Relaxed structures from a DFT study of the Si vacancy on Si/Ti-terminated C49 TiSi2(001)

They can include metastable forms and reference structures, such as a clean host or a free molecule. Learned potentials proposed many of the starting structures, and made any amorphous part.

A slab (Si83Ti42), relaxed in r2SCAN with the first 63 atoms held:
125
Lattice="12.3443 -6.757 0 0 13.514 0 0 0 24" pbc="T T F"
Si 8.817 -3.382 6.5
Ti 3.527 -1.394 6.5
Ti 7.054 -1.394 6.5
Ti 10.581 -1.394 6.5
Si 1.764 0.788 6.5
Si 5.29 0.788 6.5
Si 8.817 0.788 6.5
Si 0 3.375 6.5
Si 3.527 3.375 6.5
Si 7.054 3.375 6.5
Si 10.581 3.375 6.5
Ti 1.764 5.363 6.5
Ti 5.29 5.363 6.5
Ti 8.817 5.363 6.5
Si 0 7.545 6.5
Si 3.527 7.545 6.5
Si 7.054 7.545 6.5
Si 10.581 7.545 6.5
Si 1.764 10.132 6.5
Si 5.29 10.132 6.5
Ti 0 12.12 6.5
Si 7.054 -3.375 8.283
Si 10.581 -3.375 8.283
Si 1.764 -0.788 8.283
Si 5.29 -0.788 8.283
Si 8.817 -0.788 8.283
Ti 0 1.394 8.283
Ti 3.527 1.394 8.283
Ti 7.054 1.394 8.283
Ti 10.581 1.394 8.283
Si 1.764 3.382 8.283
Si 5.29 3.382 8.283
Si 8.817 3.382 8.283
Si 0 5.969 8.283
Si 3.527 5.969 8.283
Si 7.054 5.969 8.283
Si 10.581 5.969 8.283
Ti 1.764 8.151 8.283
Ti 5.29 8.151 8.283
Ti 8.817 8.151 8.283
Si 0 10.139 8.283
Si 3.527 10.139 8.283
Si 8.817 -3.382 10.065
Ti 3.527 -1.394 10.065
Ti 7.054 -1.394 10.065
Ti 10.581 -1.394 10.065
Si 1.764 0.788 10.065
Si 5.29 0.788 10.065
Si 8.817 0.788 10.065
Si 0 3.375 10.065
Si 3.527 3.375 10.065
Si 7.054 3.375 10.065
Si 10.581 3.375 10.065
Ti 1.764 5.363 10.065
Ti 5.29 5.363 10.065
Ti 8.817 5.363 10.065
Si 0 7.545 10.065
Si 3.527 7.545 10.065
Si 7.054 7.545 10.065
Si 10.581 7.545 10.065
Si 1.764 10.132 10.065
Si 5.29 10.132 10.065
Ti 0 12.12 10.065
Si 5.291 -0.806 11.845
Ti 0.004 1.387 11.849
Ti 3.523 1.387 11.849
Ti 7.06 1.392 11.838
Ti 10.584 1.395 11.843
Si 10.58 5.951 11.845
Ti 8.811 8.149 11.838
Ti 1.764 8.16 11.842
Ti 5.287 8.152 11.843
Si 7.056 -3.36 11.854
Si 10.612 -3.358 11.89
Si 1.763 -0.757 11.874
Si 8.825 -0.796 11.85
Si 1.764 3.404 11.89
Si 5.259 3.399 11.89
Si 8.815 3.397 11.854
Si 0.003 5.965 11.855
Si 3.524 5.965 11.855
Si 7.046 5.961 11.85
Si 0.003 10.162 11.861
Si 3.524 10.162 11.861
Si 5.323 0.764 13.601
Si 8.824 0.773 13.616
Ti 1.763 5.423 13.646
Si 7.047 7.53 13.616
Si 10.548 7.521 13.601
Si 0.002 7.558 13.615
Si 3.525 7.558 13.615
Si 8.818 -3.371 13.694
Ti 7.064 -1.361 13.65
Ti 3.522 -1.343 13.669
Ti 10.583 -1.346 13.663
Si 1.764 0.856 13.656
Si 0.042 3.369 13.745
Si 3.485 3.37 13.745
Si 7.053 3.386 13.694
Si 10.579 3.391 13.695
Ti 5.288 5.411 13.663
Ti 8.807 5.397 13.65
Si 5.292 10.148 13.695
Si 1.763 10.152 13.723
Ti 0.005 12.171 13.67
Ti 12.226 -5.449 15.306
Ti 3.645 1.308 15.306
Ti 7.069 1.371 15.313
Ti 10.579 1.384 15.324
Ti 1.764 8.116 15.335
Ti 5.292 8.141 15.324
Ti 8.803 8.128 15.313
Si 7.058 -3.385 15.387
Si 10.577 -3.399 15.386
Si 5.294 3.358 15.386
Si 8.813 3.372 15.387
Si 12.334 3.372 15.398
Si 3.537 10.13 15.398
Si 5.332 -0.63 15.505
Si 8.819 -0.592 15.525
Si 12.314 -0.56 15.514
Si 1.763 -0.527 15.537
Si 10.539 6.127 15.505
Si 3.557 6.197 15.514
Si 7.052 6.165 15.525

A slab (Si83Ti42), relaxed in r2SCAN with the first 63 atoms held:
125
Lattice="12.3443 -6.757 0 0 13.514 0 0 0 24" pbc="T T F"
Si 8.817 -3.382 6.5
Ti 3.527 -1.394 6.5
Ti 7.054 -1.394 6.5
Ti 10.581 -1.394 6.5
Si 1.764 0.788 6.5
Si 5.29 0.788 6.5
Si 8.817 0.788 6.5
Si 0 3.375 6.5
Si 3.527 3.375 6.5
Si 7.054 3.375 6.5
Si 10.581 3.375 6.5
Ti 1.764 5.363 6.5
Ti 5.29 5.363 6.5
Ti 8.817 5.363 6.5
Si 0 7.545 6.5
Si 3.527 7.545 6.5
Si 7.054 7.545 6.5
Si 10.581 7.545 6.5
Si 1.764 10.132 6.5
Si 5.29 10.132 6.5
Ti 0 12.12 6.5
Si 7.054 -3.375 8.283
Si 10.581 -3.375 8.283
Si 1.764 -0.788 8.283
Si 5.29 -0.788 8.283
Si 8.817 -0.788 8.283
Ti 0 1.394 8.283
Ti 3.527 1.394 8.283
Ti 7.054 1.394 8.283
Ti 10.581 1.394 8.283
Si 1.764 3.382 8.283
Si 5.29 3.382 8.283
Si 8.817 3.382 8.283
Si 0 5.969 8.283
Si 3.527 5.969 8.283
Si 7.054 5.969 8.283
Si 10.581 5.969 8.283
Ti 1.764 8.151 8.283
Ti 5.29 8.151 8.283
Ti 8.817 8.151 8.283
Si 0 10.139 8.283
Si 3.527 10.139 8.283
Si 8.817 -3.382 10.065
Ti 3.527 -1.394 10.065
Ti 7.054 -1.394 10.065
Ti 10.581 -1.394 10.065
Si 1.764 0.788 10.065
Si 5.29 0.788 10.065
Si 8.817 0.788 10.065
Si 0 3.375 10.065
Si 3.527 3.375 10.065
Si 7.054 3.375 10.065
Si 10.581 3.375 10.065
Ti 1.764 5.363 10.065
Ti 5.29 5.363 10.065
Ti 8.817 5.363 10.065
Si 0 7.545 10.065
Si 3.527 7.545 10.065
Si 7.054 7.545 10.065
Si 10.581 7.545 10.065
Si 1.764 10.132 10.065
Si 5.29 10.132 10.065
Ti 0 12.12 10.065
Ti 12.338 -5.365 11.838
Si 1.763 -0.806 11.845
Si 8.818 -0.806 11.845
Ti 3.531 1.387 11.85
Ti 7.05 1.387 11.85
Ti 10.587 1.392 11.838
Ti 1.767 8.152 11.843
Ti 5.29 8.16 11.841
Ti 8.814 8.152 11.843
Si 7.051 -3.352 11.861
Si 10.583 -3.36 11.854
Si 5.29 -0.756 11.874
Si 1.795 3.399 11.89
Si 5.29 3.404 11.889
Si 8.786 3.399 11.89
Si 12.342 3.397 11.854
Si 0.008 5.961 11.85
Si 3.53 5.965 11.855
Si 7.051 5.965 11.855
Si 10.573 5.961 11.85
Si 3.53 10.162 11.861
Si 1.731 0.764 13.601
Si 8.85 0.764 13.601
Ti 5.29 5.423 13.646
Si 0.007 7.53 13.616
Si 10.574 7.53 13.616
Si 3.529 7.558 13.615
Si 7.052 7.558 13.615
Si 8.819 -3.366 13.696
Ti 10.591 -1.361 13.651
Ti 3.532 -1.344 13.67
Ti 7.049 -1.344 13.67
Si 5.29 0.856 13.656
Si 0.001 3.386 13.694
Si 3.569 3.369 13.745
Si 7.012 3.37 13.745
Si 10.58 3.386 13.693
Ti 1.766 5.411 13.663
Ti 8.815 5.411 13.663
Ti 12.334 5.396 13.65
Si 1.761 10.148 13.696
Si 5.29 10.152 13.722
Ti 12.33 -5.386 15.313
Ti 3.409 1.309 15.307
Ti 7.172 1.309 15.307
Ti 10.596 1.371 15.313
Ti 1.762 8.141 15.324
Ti 5.29 8.116 15.334
Ti 8.819 8.141 15.324
Si 7.064 -3.385 15.398
Si 10.586 -3.385 15.387
Si 1.76 3.357 15.385
Si 8.821 3.358 15.385
Si 12.339 3.372 15.387
Si 3.517 10.129 15.398
Si 1.722 -0.63 15.505
Si 8.859 -0.63 15.505
Si 5.29 -0.526 15.538
Si 0.002 6.165 15.525
Si 3.497 6.197 15.514
Si 7.084 6.197 15.513
Si 10.579 6.164 15.525
